Relaxed structures from a DFT study of Tl on Al's site at the intrinsic stacking fault on (111) in AlAs (F-43m)

They can include metastable forms and reference structures, such as a clean host or a free molecule. Learned potentials proposed many of the starting structures, and made any amorphous part.

A guest at one site (Al95As96Tl), relaxed in r2SCAN:
192
Lattice="12.0466 -6.9551 0 0 13.9102 0 0 0 26.2534" pbc="T T T"
As 6.022 -3.477 2.441
As 10.041 -3.479 2.446
As 0 0 2.445
As 4.015 0 2.445
As 8.03 0.001 2.441
As 2.008 3.477 2.445
As 6.022 3.476 2.446
As 10.04 3.478 2.441
As 0 6.954 2.441
As 4.016 6.954 2.441
As 8.032 6.956 2.441
As 2.008 10.435 2.446
Al 8.03 -4.636 3.257
Al 2.008 -1.157 3.265
Al 6.024 -1.159 3.26
Al 10.037 -1.158 3.257
Al 0.002 2.317 3.265
Al 4.014 2.317 3.265
Al 8.033 2.32 3.257
Al 2.008 5.796 3.26
Al 6.025 5.797 3.257
Al 10.039 5.796 3.26
Al 0 9.272 3.257
Al 4.015 9.272 3.257
As 8.027 -4.634 5.714
As 2.008 -1.157 5.723
As 6.023 -1.159 5.718
As 10.034 -1.157 5.714
As 0.002 2.317 5.724
As 4.014 2.317 5.724
As 8.035 2.322 5.714
As 2.008 5.795 5.718
As 6.028 5.798 5.714
As 10.04 5.796 5.718
As 0.001 9.268 5.714
As 4.015 9.268 5.714
Al 10.033 -5.792 6.529
Al 8.03 -2.318 6.537
Al 12.041 -2.315 6.529
Al 6.029 1.163 6.529
Al 10.039 1.159 6.534
Al 4.022 4.64 6.529
Al 8.033 4.638 6.537
Al 2.008 8.113 6.537
Al 6.023 8.114 6.534
Al 0 11.585 6.529
Al 4.016 11.585 6.528
Al 2.008 1.159 6.554
As 8.031 -2.318 8.997
As 12.036 -2.311 8.982
As 2.008 1.159 9.019
As 6.036 1.165 8.982
As 10.039 1.159 8.991
As 4.027 4.644 8.982
As 8.032 4.637 8.997
As 2.008 8.113 8.997
As 6.023 8.114 8.991
As 10.027 8.12 8.982
As -0.001 11.578 8.982
As 4.017 11.578 8.982
Al 10.039 -3.477 9.821
Al 4.038 -0.013 9.788
Al 8.036 0 9.821
Al 12.045 0.003 9.821
Al 2.008 3.502 9.789
Al 6.024 3.478 9.821
Al 10.037 3.474 9.821
Al 12.025 6.942 9.789
Al 4.018 6.959 9.821
Al 8.027 6.955 9.821
Al 2.008 10.432 9.821
Al 6.026 10.429 9.821
As 4.168 -0.088 12.231
As 2.008 3.653 12.231
As 11.895 6.867 12.231
As 10.046 -3.482 12.291
As 8.058 -0.009 12.288
As 12.042 0.027 12.288
As 6.016 3.473 12.291
As 10.018 3.459 12.288
As 8.005 6.946 12.288
As 4.021 6.983 12.288
As 2.008 10.44 12.291
As 6.045 10.414 12.288
Al 8.038 -2.323 13.117
Al 12.028 -2.28 13.119
Tl 2.008 1.159 13.141
Al 6.066 1.155 13.119
Al 10.039 1.159 13.123
Al 8.024 4.632 13.117
Al 12.022 4.602 13.119
Al 4.034 4.675 13.119
Al 2.008 8.122 13.117
Al 6.023 8.114 13.123
Al 9.996 8.111 13.119
Al 4.04 11.557 13.119
As 10.038 -5.796 15.587
As 4.016 -2.319 15.587
As 8.032 -2.319 15.585
As 6.025 1.159 15.587
As 10.039 1.159 15.59
As 0 4.638 15.587
As 4.016 4.638 15.587
As 8.031 4.636 15.585
As 2.008 8.115 15.585
As 6.023 8.114 15.59
As -0.001 11.591 15.587
As 2.008 1.159 15.791
Al 6.025 -3.478 16.408
Al 10.039 -3.477 16.407
Al 4.043 -0.016 16.446
Al 8.032 -0.001 16.408
Al 2.008 3.509 16.446
Al 6.024 3.478 16.407
Al 10.038 3.477 16.408
Al 12.02 6.939 16.447
Al 0.001 6.956 16.408
Al 4.015 6.956 16.408
Al 8.03 6.954 16.408
Al 2.008 10.432 16.407
As 6.026 -3.478 18.867
As 10.039 -3.478 18.866
As 4.03 -0.009 18.898
As 8.033 -0.002 18.867
As 2.008 3.495 18.898
As 6.023 3.477 18.866
As 10.036 3.477 18.867
As 12.032 6.947 18.898
As 0.001 6.958 18.867
As 4.014 6.958 18.867
As 8.029 6.953 18.867
As 2.008 10.433 18.866
Al 12.044 -4.635 19.692
Al 6.036 -1.166 19.704
Al 10.041 -1.159 19.685
Al 4.018 2.32 19.692
Al 8.03 2.316 19.685
Al 12.045 2.321 19.685
Al 2.008 5.81 19.704
Al 6.021 5.796 19.685
Al 10.027 5.789 19.704
Al 4.017 9.276 19.685
Al 8.032 9.271 19.685
Al 2.008 12.748 19.692
As 8.032 -4.638 22.144
As 2.008 -1.16 22.149
As 10.04 -1.16 22.144
As -0.001 2.319 22.149
As 4.016 2.319 22.149
As 8.03 2.317 22.144
As 6.022 5.796 22.144
As 0 9.275 22.144
As 4.016 9.275 22.144
As 6.029 -1.163 22.158
As 2.008 5.803 22.158
As 10.033 5.792 22.158
Al 10.038 -5.796 22.966
Al 4.016 -2.319 22.966
Al 8.037 -2.322 22.968
Al 2.008 1.159 22.964
Al 6.024 1.159 22.966
Al 10.039 1.159 22.961
Al 0 4.638 22.966
Al 4.016 4.638 22.966
Al 8.025 4.633 22.968
Al 2.008 8.121 22.968
Al 6.023 8.114 22.961
Al -0.001 11.591 22.966
As 10.039 -5.796 25.423
As 4.015 -2.318 25.423
As 8.034 -2.32 25.425
As 2.008 1.159 25.422
As 6.023 1.159 25.423
As 10.039 1.159 25.419
As 0 4.637 25.423
As 4.015 4.637 25.423
As 8.028 4.635 25.425
As 2.008 8.118 25.425
As 6.023 8.114 25.419
As 0 11.592 25.423
Al 6.024 -3.478 26.237
Al 10.041 -3.479 26.242
Al 0 0 26.24
Al 4.015 0 26.24
Al 8.031 0 26.237
Al 2.008 3.477 26.24
Al 6.021 3.476 26.242
Al 10.039 3.477 26.237
Al 0 6.956 26.237
Al 4.016 6.956 26.237
Al 8.031 6.955 26.237
Al 2.008 10.435 26.242

A guest at one site (Al95As96Tl), relaxed in r2SCAN:
192
Lattice="12.0466 -6.9551 0 0 13.9102 0 0 0 26.2534" pbc="T T T"
As 6.014 -3.472 2.434
As 10.039 -3.479 2.44
As 0 0 2.443
As 4.015 0.001 2.44
As 8.031 0 2.445
As 2.009 3.476 2.44
As 6.033 3.483 2.434
As 10.041 3.478 2.44
As 0 6.944 2.434
As 4.016 6.955 2.445
As 8.032 6.956 2.439
As 2.007 10.433 2.44
Al 8.021 -4.631 3.243
Al 4.026 2.324 3.243
Al 0 9.261 3.243
Al 2.009 -1.159 3.261
Al 6.021 -1.157 3.26
Al 10.039 -1.163 3.26
Al 0 2.319 3.261
Al 8.035 2.319 3.26
Al 2.009 5.793 3.26
Al 6.026 5.798 3.26
Al 10.039 5.796 3.261
Al 4.013 9.274 3.26
As 8.011 -4.625 5.694
As 2.008 -1.159 5.721
As 6.019 -1.156 5.72
As 10.038 -1.165 5.72
As 0 2.318 5.721
As 4.036 2.33 5.694
As 8.037 2.32 5.72
As 2.009 5.79 5.72
As 6.028 5.799 5.72
As 10.039 5.796 5.721
As 0 9.25 5.694
As 4.011 9.275 5.72
Al 10.016 -5.783 6.502
Al 4.014 -2.318 6.543
Al 8.026 -2.316 6.537
Al 2.031 1.172 6.502
Al 6.029 1.163 6.537
Al 10.039 1.153 6.537
Al 0 4.635 6.543
Al 4.022 4.64 6.537
Al 8.033 4.638 6.543
Al 2.008 8.108 6.537
Al 6.018 8.118 6.537
Al 0 11.565 6.502
As 9.883 -5.706 8.936
As 2.164 1.249 8.936
As 0 11.412 8.936
As 4.009 -2.315 9.003
As 8.008 -2.302 8.997
As 10.036 1.131 8.997
As 6.05 1.171 8.997
As 0 4.629 9.003
As 8.038 4.641 9.003
As 4.039 4.654 8.997
As 2.011 8.086 8.997
As 5.997 8.126 8.997
Al 6.016 -3.473 9.83
Al 10.014 -3.442 9.829
Tl 0 0 9.821
Al 4.06 0.004 9.829
Al 8.031 0 9.828
Al 10.021 3.438 9.829
Al 2.033 3.513 9.829
Al 6.032 3.482 9.83
Al 0 6.946 9.83
Al 4.016 6.955 9.828
Al 7.988 6.959 9.829
Al 2.027 10.393 9.829
As 6.023 -3.478 12.297
As 10.039 -3.477 12.296
As 4.016 0 12.296
As 8.031 0 12.296
As 2.008 3.478 12.296
As 6.024 3.477 12.297
As 10.039 3.477 12.296
As 0 6.955 12.297
As 4.016 6.955 12.296
As 8.031 6.955 12.296
As 2.008 10.432 12.296
As 0 0 12.476
Al 4.016 -2.319 13.125
Al 8.032 -2.318 13.122
Al 6.024 1.158 13.122
Al 10.038 1.159 13.122
Al 0 4.637 13.125
Al 4.015 4.638 13.122
Al 8.031 4.636 13.125
Al 2.009 8.114 13.122
Al 6.023 8.113 13.122
Al 10.017 -5.783 13.158
Al 2.03 1.172 13.158
Al 0 11.566 13.158
As 10.027 -5.789 15.618
As 4.014 -2.317 15.592
As 8.03 -2.317 15.589
As 2.021 1.166 15.618
As 6.026 1.16 15.589
As 10.039 1.157 15.589
As 0 4.634 15.592
As 4.018 4.638 15.589
As 8.034 4.638 15.592
As 2.008 8.112 15.589
As 6.022 8.115 15.589
As 0 11.577 15.618
Al 6.023 -3.477 16.408
Al 10.036 -3.47 16.419
Al 0.001 0 16.406
Al 4.024 -0.001 16.419
Al 8.032 0 16.407
Al 2.012 3.485 16.419
Al 6.025 3.478 16.408
Al 10.034 3.471 16.419
Al 0 6.954 16.408
Al 4.016 6.955 16.407
Al 8.023 6.954 16.419
Al 2.013 10.426 16.419
As 6.024 -3.478 18.866
As 10.039 -3.474 18.875
As 0 0 18.865
As 4.02 -0.002 18.875
As 8.031 0 18.866
As 2.008 3.481 18.875
As 6.023 3.477 18.866
As 10.036 3.475 18.875
As 0 6.956 18.866
As 4.016 6.955 18.866
As 8.028 6.953 18.875
As 2.011 10.43 18.875
Al 8.031 -4.637 19.687
Al 2.008 -1.159 19.685
Al 6.027 -1.161 19.688
Al 10.039 -1.156 19.688
Al 0 2.318 19.685
Al 4.016 2.319 19.687
Al 8.028 2.316 19.688
Al 2.008 5.799 19.688
Al 6.021 5.794 19.688
Al 10.04 5.796 19.685
Al 0 9.273 19.687
Al 4.019 9.272 19.688
As 8.031 -4.637 22.145
As 2.007 -1.159 22.142
As 6.025 -1.16 22.145
As 10.039 -1.158 22.145
As 0 2.317 22.142
As 4.016 2.318 22.145
As 8.03 2.317 22.145
As 2.008 5.797 22.145
As 6.022 5.795 22.145
As 10.04 5.796 22.142
As 0 9.273 22.145
As 4.017 9.272 22.145
Al 10.04 -5.796 22.961
Al 4.015 -2.318 22.958
Al 8.032 -2.318 22.963
Al 2.008 1.159 22.961
Al 6.023 1.158 22.963
Al 10.039 1.16 22.963
Al 0 4.636 22.958
Al 4.015 4.637 22.963
Al 8.032 4.637 22.958
Al 2.009 8.115 22.963
Al 6.024 8.113 22.963
Al 0 11.592 22.961
As 10.04 -5.796 25.419
As 4.014 -2.317 25.414
As 8.031 -2.318 25.42
As 2.008 1.159 25.419
As 6.024 1.159 25.42
As 10.039 1.159 25.42
As 0 4.634 25.414
As 4.016 4.637 25.42
As 8.034 4.638 25.414
As 2.008 8.114 25.42
As 6.023 8.114 25.42
As 0 11.592 25.419
Al 6.02 -3.476 26.231
Al 10.04 -3.478 26.235
Al 0 0 26.238
Al 4.016 -0.001 26.235
Al 8.032 0 26.239
Al 2.008 3.477 26.235
Al 6.027 3.48 26.231
Al 10.039 3.478 26.235
Al 0 6.951 26.231
Al 4.016 6.955 26.239
Al 8.032 6.955 26.235
Al 2.008 10.433 26.235

A guest at one site (Al95As96Tl), relaxed in r2SCAN:
192
Lattice="12.0466 -6.9551 0 0 13.9102 0 0 0 26.2534" pbc="T T T"
As 10.039 -3.478 2.449
As 0 0 2.447
As 4.016 0 2.449
As 8.031 0 2.443
As 2.008 3.477 2.449
As 10.039 3.477 2.449
As 4.016 6.955 2.443
As 8.031 6.955 2.449
As 2.008 10.433 2.449
As 6.027 -3.48 2.45
As 6.02 3.475 2.45
As 0 6.959 2.45
Al 8.034 -4.638 3.268
Al 2.008 -1.159 3.266
Al 6.025 -1.159 3.262
Al 10.039 -1.159 3.262
Al 0 2.318 3.266
Al 4.014 2.317 3.268
Al 8.031 2.317 3.262
Al 2.009 5.797 3.262
Al 6.023 5.796 3.262
Al 10.04 5.796 3.266
Al 0 9.276 3.268
Al 4.016 9.272 3.262
As 8.033 -4.638 5.726
As 2.008 -1.159 5.724
As 6.024 -1.159 5.719
As 10.038 -1.16 5.719
As 0 2.318 5.724
As 4.014 2.317 5.726
As 8.032 2.317 5.719
As 2.009 5.796 5.719
As 6.023 5.797 5.719
As 10.04 5.796 5.724
As 0 9.276 5.726
As 4.015 9.272 5.719
Al 10.041 -5.797 6.545
Al 4.017 -2.319 6.534
Al 8.03 -2.318 6.537
Al 2.006 1.158 6.545
Al 6.025 1.16 6.537
Al 10.039 1.158 6.537
Al 0 4.638 6.534
Al 4.017 4.637 6.537
Al 8.03 4.636 6.534
Al 2.008 8.113 6.537
Al 6.023 8.115 6.537
Al 0 11.594 6.545
As 10.041 -5.797 9.003
As 4.019 -2.32 8.99
As 8.029 -2.317 8.993
As 2.007 1.158 9.003
As 6.027 1.161 8.993
As 10.039 1.156 8.993
As 0.001 4.64 8.99
As 4.019 4.638 8.993
As 8.029 4.635 8.99
As 2.008 8.111 8.993
As 6.021 8.116 8.993
As 0.001 11.593 9.003
Al 6.024 -3.478 9.821
Al 10.039 -3.471 9.812
Al 0.001 0 9.839
Al 4.022 -0.003 9.812
Al 8.032 0 9.82
Al 2.009 3.484 9.812
Al 6.023 3.477 9.821
Al 10.034 3.474 9.812
Al 0.001 6.956 9.821
Al 4.016 6.955 9.82
Al 8.026 6.952 9.812
Al 2.014 10.429 9.812
As 6.026 -3.479 12.289
As 10.038 -3.463 12.274
As 0.001 0 12.312
As 4.029 -0.006 12.274
As 8.032 0 12.284
As 2.009 3.492 12.274
As 6.022 3.476 12.288
As 10.028 3.469 12.274
As 8.019 6.949 12.274
As 0.001 6.957 12.289
As 4.016 6.955 12.284
As 2.02 10.425 12.274
Al 10.017 -5.783 13.079
Al 4.017 -2.319 13.111
Al 8.03 -2.315 13.114
Al 2.031 1.172 13.079
Al 6.028 1.159 13.113
Al 10.037 1.156 13.114
Al 0 4.638 13.111
Al 4.018 4.64 13.113
Al 8.03 4.636 13.111
Al 2.011 8.111 13.114
Al 6.02 8.114 13.114
Al 0 11.566 13.079
As 9.887 -5.708 15.522
As 2.16 1.247 15.522
As 0.001 11.416 15.522
As 4.012 -2.316 15.58
As 8.012 -2.301 15.581
As 10.034 1.133 15.581
As 6.049 1.167 15.581
As 0.001 4.631 15.58
As 8.037 4.639 15.58
As 4.036 4.655 15.581
As 2.014 8.088 15.581
As 5.998 8.122 15.581
Al 6.018 -3.474 16.402
Al 10.019 -3.442 16.405
Tl 0.001 0 16.423
Al 4.058 0 16.405
Al 8.032 0 16.409
Al 10.019 3.441 16.405
Al 2.029 3.514 16.405
Al 6.03 3.481 16.402
Al 0.001 6.948 16.402
Al 4.016 6.955 16.409
Al 7.99 6.955 16.405
Al 2.029 10.397 16.405
As 6.023 -3.477 18.863
As 10.039 -3.477 18.865
As 4.017 0 18.865
As 8.032 0 18.869
As 2.008 3.478 18.865
As 6.025 3.478 18.863
As 10.039 3.477 18.865
As 0 6.954 18.863
As 4.016 6.955 18.869
As 8.031 6.955 18.865
As 2.009 10.432 18.865
As 0 0 19.07
Al 8.03 -4.636 19.684
Al 2.035 -1.175 19.726
Al 6.024 -1.16 19.687
Al 10.04 -1.158 19.687
Al 0 2.349 19.726
Al 4.017 2.319 19.683
Al 8.031 2.318 19.687
Al 2.008 5.797 19.687
Al 6.023 5.795 19.687
Al 10.013 5.78 19.726
Al 0 9.272 19.683
Al 4.017 9.273 19.687
As 8.032 -4.637 22.143
As 6.025 -1.162 22.147
As 10.04 -1.157 22.147
As 4.015 2.318 22.143
As 8.029 2.318 22.147
As 2.007 5.798 22.147
As 6.022 5.793 22.147
As 0 9.274 22.143
As 4.018 9.273 22.147
As 2.023 -1.168 22.178
As 0 2.335 22.178
As 10.024 5.787 22.178
Al 10.037 -5.795 22.971
Al 4.028 -2.326 22.983
Al 8.034 -2.319 22.964
Al 2.011 1.16 22.971
Al 6.022 1.157 22.963
Al 10.038 1.161 22.964
Al 4.013 4.636 22.964
Al 8.019 4.63 22.983
Al 0 4.651 22.983
Al 2.009 8.116 22.964
Al 6.025 8.112 22.964
Al 0 11.589 22.971
As 10.038 -5.795 25.428
As 4.022 -2.322 25.437
As 8.033 -2.319 25.422
As 2.009 1.16 25.428
As 6.022 1.158 25.422
As 10.039 1.161 25.422
As 0 4.644 25.437
As 4.014 4.636 25.422
As 8.025 4.633 25.437
As 2.008 8.116 25.422
As 6.025 8.113 25.422
As 0 11.59 25.428
Al 6.029 -3.481 26.247
Al 10.039 -3.477 26.245
Al 0 0 26.243
Al 4.017 -0.001 26.245
Al 8.031 0 26.239
Al 2.008 3.478 26.245
Al 6.018 3.474 26.247
Al 10.038 3.477 26.245
Al 0 6.962 26.247
Al 4.016 6.955 26.238
Al 8.031 6.954 26.245
Al 2.009 10.432 26.245

A guest at one site (Al95As96Tl), relaxed in r2SCAN:
192
Lattice="12.0466 -6.9551 0 0 13.9102 0 0 0 26.2534" pbc="T T T"
Al 4.039 -0.014 0.027
Al 2.008 3.505 0.027
Al 12.024 6.941 0.027
As 6.026 -3.478 2.45
As 10.04 -3.478 2.447
As 8.033 -0.002 2.45
As 6.023 3.477 2.447
As 10.037 3.477 2.45
As 0.001 6.958 2.45
As 4.015 6.958 2.45
As 2.008 10.433 2.447
As 4.03 -0.008 2.48
As 2.008 3.494 2.48
As 12.033 6.947 2.48
As 8.03 6.953 2.45
Al 8.033 -4.638 3.267
Al 12.045 -4.635 3.274
Al 6.035 -1.166 3.285
Al 10.041 -1.159 3.267
Al 4.018 2.32 3.275
Al 8.03 2.317 3.267
Al 2.008 5.81 3.285
Al 6.021 5.796 3.267
Al 10.028 5.789 3.285
Al -0.001 9.276 3.267
Al 4.017 9.276 3.267
Al 2.008 12.749 3.274
As 8.032 -4.637 5.726
As 2.008 -1.16 5.732
As 6.029 -1.162 5.74
As 10.04 -1.16 5.726
As -0.001 2.319 5.732
As 4.017 2.319 5.732
As 8.03 2.318 5.726
As 2.008 5.803 5.74
As 6.022 5.796 5.726
As 10.033 5.793 5.74
As 0 9.275 5.726
As 4.016 9.275 5.726
Al 10.038 -5.796 6.548
Al 4.017 -2.319 6.548
Al 2.008 1.159 6.546
Al 6.025 1.159 6.548
Al 10.039 1.159 6.542
Al 0 4.638 6.548
Al 4.016 4.638 6.548
Al 6.024 8.115 6.542
Al -0.001 11.592 6.548
Al 8.037 -2.321 6.55
Al 8.026 4.634 6.55
Al 2.008 8.121 6.55
As 10.039 -5.795 9.004
As 4.016 -2.318 9.004
As 8.034 -2.319 9.006
As 2.008 1.16 9.003
As 6.024 1.16 9.004
As 10.039 1.16 8.999
As 0 4.637 9.004
As 4.016 4.637 9.005
As 8.029 4.636 9.006
As 2.008 8.117 9.006
As 6.024 8.115 8.999
As 0 11.592 9.004
Al 6.024 -3.478 9.826
Al 10.04 -3.478 9.83
Al 0 0 9.827
Al 4.016 0 9.827
Al 8.032 0.001 9.826
Al 2.008 3.478 9.827
Al 6.023 3.477 9.83
Al 10.039 3.477 9.826
Al 0 6.956 9.826
Al 4.017 6.956 9.826
Al 8.031 6.956 9.826
Al 2.008 10.434 9.83
As 10.039 -3.477 12.295
As 0.001 0 12.292
As 4.015 0 12.292
As 8.032 0.002 12.29
As 12.045 0 12.29
As 2.008 3.477 12.292
As 6.024 3.478 12.294
As 10.041 3.476 12.29
As 4.018 6.955 12.29
As 8.031 6.957 12.29
As 2.008 10.432 12.294
As 6.022 10.432 12.29
Al 10.039 -5.796 13.115
Al 4.016 -2.318 13.115
Al 8.028 -2.316 13.111
Al 2.008 1.159 13.117
Al 6.024 1.159 13.115
Al 10.039 1.159 13.117
Al 0.001 4.637 13.115
Al 4.015 4.637 13.115
Al 8.035 4.639 13.111
Al 2.008 8.11 13.11
Al 6.024 8.114 13.117
Al 0 11.592 13.115
As 10.04 -5.795 15.58
As 4.015 -2.319 15.58
As 8.022 -2.313 15.574
As 2.008 1.159 15.583
As 6.023 1.16 15.58
As 10.04 1.159 15.583
As 0 4.636 15.58
As 4.017 4.636 15.58
As 8.041 4.642 15.574
As 2.008 8.103 15.573
As 6.024 8.114 15.583
As 0.002 11.592 15.58
Al 6.021 -3.477 16.399
Al 10.029 -3.471 16.382
Al 0 0 16.4
Al 4.017 0 16.4
Al 8.03 0.002 16.399
Al 2.009 3.478 16.4
Al 6.035 3.484 16.383
Al 10.043 3.478 16.399
Al 0 6.952 16.399
Al 4.017 6.952 16.399
Al 8.034 6.957 16.399
Al 2.008 10.42 16.382
As 10.019 -3.466 18.834
As 6.044 3.489 18.834
As 2.008 10.409 18.833
As 6.019 -3.476 18.858
As 0.001 0 18.859
As 4.016 0 18.859
As 8.028 0.003 18.858
As 2.008 3.477 18.859
As 10.044 3.479 18.858
As -0.001 6.95 18.858
As 4.017 6.95 18.858
As 8.035 6.958 18.858
Al 12.024 -4.624 19.641
Al 4.039 2.331 19.641
Al 2.008 12.724 19.641
Al 8.027 -4.634 19.676
Al 6.023 -1.159 19.68
Al 10.034 -1.156 19.676
Al 8.037 2.321 19.676
Al 2.008 5.795 19.679
Al 6.029 5.799 19.676
Al 10.041 5.796 19.68
Al 0.001 9.267 19.676
Al 4.016 9.267 19.676
As 11.894 -4.549 22.076
As 6.019 -1.157 22.14
As 10.018 -1.143 22.137
As 8.057 2.328 22.137
As 12.043 2.291 22.136
As 4.169 2.406 22.076
As 2.008 5.79 22.14
As 6.045 5.812 22.136
As 10.044 5.798 22.14
As 4.02 9.246 22.137
As 8.006 9.283 22.137
As 2.008 12.573 22.076
Al 8.025 -2.315 22.962
Al 12.025 -2.282 22.961
Tl 2.008 1.158 22.963
Al 6.066 1.16 22.961
Al 10.039 1.159 22.963
Al 8.039 4.64 22.962
Al 12.027 4.599 22.961
Al 4.038 4.673 22.961
Al 2.008 8.106 22.962
Al 6.024 8.114 22.963
Al 9.997 8.115 22.961
Al 4.037 11.554 22.961
As 10.039 -5.796 25.422
As 4.016 -2.319 25.422
As 8.031 -2.318 25.422
As 6.024 1.159 25.422
As 10.039 1.159 25.424
As 0 4.637 25.422
As 4.016 4.637 25.422
As 8.032 4.637 25.422
As 2.008 8.113 25.422
As 6.024 8.114 25.424
As 0 11.591 25.422
As 2.008 1.159 25.614
Al 6.024 -3.478 26.243
Al 10.038 -3.477 26.241
Al 8.032 0 26.243
Al 6.025 3.478 26.241
Al 10.039 3.477 26.243
Al 0 6.955 26.244
Al 4.016 6.955 26.243
Al 8.031 6.955 26.244
Al 2.008 10.432 26.241

A guest at one site (Al95As96Tl), relaxed in r2SCAN:
192
Lattice="12.0466 -6.9551 0 0 13.9102 0 0 0 26.2534" pbc="T T T"
As 6.022 -3.476 2.447
As 10.038 -3.477 2.447
As 4.015 0.001 2.447
As 8.031 0.001 2.449
As 2.008 3.478 2.447
As 6.024 3.479 2.447
As 10.039 3.478 2.447
As 0 6.955 2.447
As 4.015 6.956 2.449
As 8.031 6.956 2.447
As 2.008 10.433 2.448
As 0 0.001 2.638
Al 8.03 -4.636 3.267
Al 2.031 -1.172 3.306
Al 6.023 -1.158 3.269
Al 10.038 -1.158 3.269
Al 0 2.346 3.306
Al 4.016 2.32 3.267
Al 8.031 2.319 3.269
Al 2.008 5.797 3.269
Al 6.023 5.797 3.269
Al 10.015 5.783 3.306
Al 0 9.273 3.267
Al 4.015 9.274 3.269
As 8.031 -4.636 5.727
As 6.025 -1.16 5.729
As 10.039 -1.156 5.729
As 4.015 2.319 5.727
As 8.029 2.319 5.729
As 2.007 5.799 5.729
As 6.022 5.795 5.729
As 0 9.275 5.727
As 4.018 9.274 5.729
As 2.022 -1.167 5.759
As 0 2.336 5.759
As 10.024 5.788 5.759
Al 8.033 -2.318 6.546
Al 6.022 1.158 6.546
Al 10.038 1.162 6.546
Al 4.013 4.637 6.546
Al 2.009 8.117 6.546
Al 6.024 8.113 6.546
Al 10.037 -5.794 6.553
Al 4.027 -2.324 6.564
Al 2.01 1.161 6.553
Al 8.019 4.631 6.564
Al 0 4.651 6.564
Al 0 11.59 6.553
As 10.038 -5.795 9.01
As 4.021 -2.321 9.017
As 8.032 -2.318 9.004
As 2.009 1.161 9.01
As 6.023 1.159 9.004
As 10.039 1.161 9.004
As 0 4.644 9.017
As 4.015 4.637 9.004
As 8.025 4.634 9.017
As 2.008 8.116 9.004
As 6.024 8.114 9.004
As 0 11.591 9.01
Al 6.029 -3.48 9.835
Al 10.039 -3.476 9.832
Al 0 0.001 9.831
Al 4.017 0 9.832
Al 8.031 0.001 9.829
Al 2.008 3.48 9.832
Al 6.019 3.475 9.835
Al 10.038 3.477 9.832
Al 0 6.962 9.835
Al 4.016 6.956 9.829
Al 8.03 6.956 9.832
Al 2.009 10.432 9.832
As 6.026 -3.478 12.299
As 10.038 -3.477 12.296
As 0 0.001 12.296
As 4.016 0.001 12.296
As 8.031 0.001 12.294
As 2.009 3.478 12.296
As 6.021 3.477 12.299
As 10.039 3.478 12.296
As 0 6.958 12.299
As 4.016 6.956 12.294
As 8.031 6.956 12.296
As 2.008 10.433 12.296
Al 10.039 -5.796 13.12
Al 4.016 -2.318 13.116
Al 8.032 -2.317 13.121
Al 2.008 1.16 13.12
Al 6.024 1.159 13.121
Al 10.038 1.16 13.121
Al 0 4.637 13.116
Al 4.015 4.638 13.121
Al 8.031 4.637 13.116
Al 2.009 8.115 13.121
Al 6.023 8.114 13.121
Al 0 11.593 13.12
As 10.039 -5.796 15.585
As 4.014 -2.316 15.58
As 8.031 -2.317 15.586
As 2.008 1.16 15.585
As 6.024 1.16 15.586
As 10.039 1.159 15.586
As 0 4.635 15.58
As 4.016 4.638 15.586
As 8.034 4.639 15.58
As 2.009 8.114 15.586
As 6.023 8.115 15.586
As 0 11.593 15.585
Al 6.02 -3.475 16.396
Al 10.04 -3.477 16.4
Al 0 0.001 16.403
Al 4.016 0 16.4
Al 8.031 0.001 16.404
Al 2.008 3.478 16.4
Al 6.027 3.48 16.396
Al 10.039 3.479 16.4
Al 0 6.951 16.396
Al 4.016 6.956 16.404
Al 8.032 6.955 16.4
Al 2.008 10.434 16.4
As 6.014 -3.472 18.851
As 10.038 -3.478 18.857
As 0 0.001 18.861
As 4.015 0.002 18.857
As 8.031 0.001 18.862
As 2.008 3.477 18.857
As 6.032 3.483 18.851
As 10.04 3.478 18.857
As 0 6.945 18.851
As 4.016 6.956 18.862
As 8.032 6.957 18.857
As 2.006 10.433 18.857
Al 8.021 -4.63 19.66
Al 2.008 -1.159 19.678
Al 6.021 -1.156 19.678
Al 10.038 -1.162 19.678
Al 0 2.319 19.678
Al 4.026 2.325 19.661
Al 8.034 2.32 19.678
Al 2.009 5.794 19.678
Al 6.026 5.799 19.678
Al 10.039 5.796 19.678
Al 0 9.262 19.661
Al 4.013 9.275 19.678
As 8.01 -4.624 22.112
As 2.007 -1.158 22.138
As 6.019 -1.155 22.137
As 10.038 -1.164 22.137
As 0 2.319 22.138
As 4.035 2.331 22.112
As 8.036 2.321 22.137
As 2.009 5.792 22.137
As 6.027 5.8 22.137
As 10.039 5.797 22.138
As 0 9.251 22.112
As 4.01 9.276 22.137
Al 10.015 -5.782 22.92
Al 2.03 1.173 22.92
Al 0 11.566 22.92
Al 4.014 -2.317 22.959
Al 8.026 -2.315 22.955
Al 6.028 1.163 22.955
Al 10.039 1.154 22.955
Al 0 4.636 22.959
Al 4.02 4.641 22.955
Al 8.032 4.638 22.959
Al 2.008 8.109 22.955
Al 6.018 8.118 22.955
As 9.885 -5.707 25.355
As 4.01 -2.315 25.419
As 8.009 -2.301 25.415
As 10.034 1.133 25.415
As 2.16 1.248 25.355
As 6.048 1.17 25.415
As 0 4.632 25.419
As 8.036 4.64 25.419
As 4.037 4.654 25.415
As 2.011 8.088 25.415
As 5.997 8.125 25.415
As 0 11.415 25.355
Al 6.016 -3.473 26.241
Al 10.016 -3.44 26.24
Tl 0 0 26.241
Al 4.058 0.002 26.24
Al 8.031 0.001 26.242
Al 10.018 3.441 26.24
Al 2.03 3.515 26.24
Al 6.03 3.482 26.241
Al 0 6.948 26.241
Al 4.015 6.956 26.242
Al 7.988 6.957 26.24
Al 2.028 10.396 26.24
